Relaxed structures: Ge/Si0.125Ge0.875 on Si0.5Ge0.5(001)

Each layer is strained to the substrate's lattice, and an alloy is one quasirandom cell.

A superlattice of the two layers (Ge89Si7), relaxed in r2SCAN:
96
Lattice="7.8362 0 0 0 7.8362 0 0 0 34.2278" pbc="T T T"
Ge 3.917 0.028 0.704
Ge 0.007 3.92 0.714
Ge 3.91 3.89 0.679
Ge 0 7.834 0.725
Ge 1.963 0.004 2.148
Ge 5.872 0.004 2.146
Ge 1.967 3.914 2.142
Ge 5.869 3.914 2.128
Ge 1.96 1.96 3.581
Ge 5.876 1.963 3.576
Ge 1.967 5.876 3.573
Ge 5.869 5.873 3.568
Ge 3.919 1.96 5.013
Ge 7.835 1.961 5.011
Ge 3.919 5.876 5.013
Ge 7.835 5.875 5
Ge 3.919 0 6.446
Ge 0 3.921 6.443
Ge 3.918 3.918 6.447
Ge -0.001 7.834 6.441
Ge 1.959 -0.001 7.88
Ge 5.877 -0.001 7.88
Ge 1.959 3.919 7.879
Ge 5.878 3.919 7.879
Ge 1.96 1.961 9.314
Ge 5.877 1.96 9.313
Ge 1.96 5.875 9.315
Ge 5.877 5.876 9.314
Ge -0.001 1.961 10.746
Ge -0.001 5.876 10.745
Ge 3.92 1.963 10.751
Ge 3.919 5.874 10.75
Ge 0 0 12.174
Ge 3.922 3.919 12.195
Ge 7.833 3.919 12.181
Ge 3.919 7.835 12.178
Ge 1.951 3.919 13.618
Ge 5.886 3.92 13.632
Ge 1.957 7.835 13.606
Ge 5.88 7.835 13.608
Ge 1.953 1.954 15.042
Ge 1.95 5.883 15.046
Ge 5.885 1.946 15.053
Ge 5.888 5.89 15.058
Ge 0.006 1.924 16.496
Ge 3.914 1.951 16.467
Ge 0.006 5.912 16.509
Ge 3.913 5.885 16.469
Si 0.027 0.007 17.924
Ge 3.89 0 17.915
Ge 0.001 3.911 17.897
Ge 3.917 3.919 17.886
Si 1.937 0.005 19.302
Ge 5.9 0.005 19.3
Ge 1.963 3.913 19.321
Ge 5.873 3.913 19.32
Ge 1.983 1.928 20.732
Ge 1.952 5.908 20.71
Ge 5.882 5.882 20.734
Ge 5.852 1.954 20.755
Si 3.913 1.951 22.147
Ge 3.912 5.886 22.148
Ge 0.004 1.956 22.154
Ge 0.005 5.881 22.165
Ge 0 0.007 23.592
Ge 3.917 0.028 23.559
Ge 0.004 3.911 23.587
Ge 3.913 3.891 23.552
Ge 1.968 0.01 25.006
Ge 5.867 0.009 25.005
Ge 1.965 3.909 25.011
Ge 5.871 3.909 25.011
Ge 1.96 5.881 26.426
Ge 5.877 5.885 26.431
Ge 1.983 1.956 26.455
Ge 5.853 1.951 26.46
Ge 0.004 1.928 27.873
Si 3.915 1.953 27.851
Ge 0.004 5.908 27.875
Ge 3.915 5.882 27.853
Ge 3.917 3.889 29.242
Si 0.025 0.006 29.292
Ge 3.891 0.029 29.265
Ge 0 3.912 29.274
Si 1.941 0.01 30.66
Ge 5.896 0.01 30.662
Ge 1.968 3.907 30.687
Ge 5.867 3.907 30.688
Ge 1.981 1.924 32.099
Ge 5.853 1.951 32.126
Ge 1.961 5.911 32.064
Ge 5.874 5.883 32.091
Si 3.911 1.946 33.514
Ge 0.005 1.954 33.523
Ge 0.006 5.882 33.51
Ge 3.911 5.89 33.513
